Relaxed crystal structures

YbB4 (P4/mbm), relaxed in r2SCAN:
{"group": "P4/mbm", "cell": {"a": 7.084, "c": 4.006}, "sites": [["Yb", "4g", 0.1847, 0.6847, 0], ["B", "4e", 0, 0, 0.203], ["B", "4h", 0.4134, 0.9134, 0.5], ["B", "8j", 0.0372, 0.1762, 0.5]]}

PmB4 (P4/mbm), relaxed in r2SCAN:
{"group": "P4/mbm", "cell": {"a": 7.208, "c": 4.096}, "sites": [["Pm", "4g", 0.1824, 0.6824, 0], ["B", "4e", 0, 0, 0.2047], ["B", "4h", 0.4119, 0.9119, 0.5], ["B", "8j", 0.0388, 0.1742, 0.5]]}

EuAl4 (I4/mmm), relaxed in r2SCAN:
{"group": "I4/mmm", "cell": {"a": 4.34, "c": 11.164}, "sites": [["Eu", "2a", 0, 0, 0], ["Al", "4d", 0, 0.5, 0.25], ["Al", "4e", 0, 0, 0.3859]]}

CeAl4 (I4/mmm), relaxed in PBEsol:
{"group": "I4/mmm", "cell": {"a": 4.195, "c": 11.284}, "sites": [["Ce", "2a", 0, 0, 0], ["Al", "4d", 0, 0.5, 0.25], ["Al", "4e", 0, 0, 0.3897]]}

CeAl4 (Imma), relaxed in r2SCAN:
{"group": "Imma", "cell": {"a": 4.409, "b": 6.535, "c": 13.866}, "sites": [["Ce", "4e", 0, 0.25, 0.1158], ["Al", "4e", 0, 0.25, 0.8862], ["Al", "4b", 0, 0, 0.5], ["Al", "8h", 0, 0.9555, 0.3026]]}

YAl4 (Imma), relaxed in r2SCAN:
{"group": "Imma", "cell": {"a": 4.415, "b": 6.25, "c": 13.659}, "sites": [["Y", "4e", 0, 0.25, 0.1125], ["Al", "4e", 0, 0.25, 0.8865], ["Al", "4b", 0, 0, 0.5], ["Al", "8h", 0, 0.9632, 0.3018]]}

LuAl4 (Imma), relaxed in r2SCAN:
{"group": "Imma", "cell": {"a": 4.377, "b": 6.044, "c": 13.567}, "sites": [["Lu", "4e", 0, 0.25, 0.1095], ["Al", "4e", 0, 0.25, 0.8872], ["Al", "4b", 0, 0, 0.5], ["Al", "8h", 0, 0.9729, 0.3016]]}
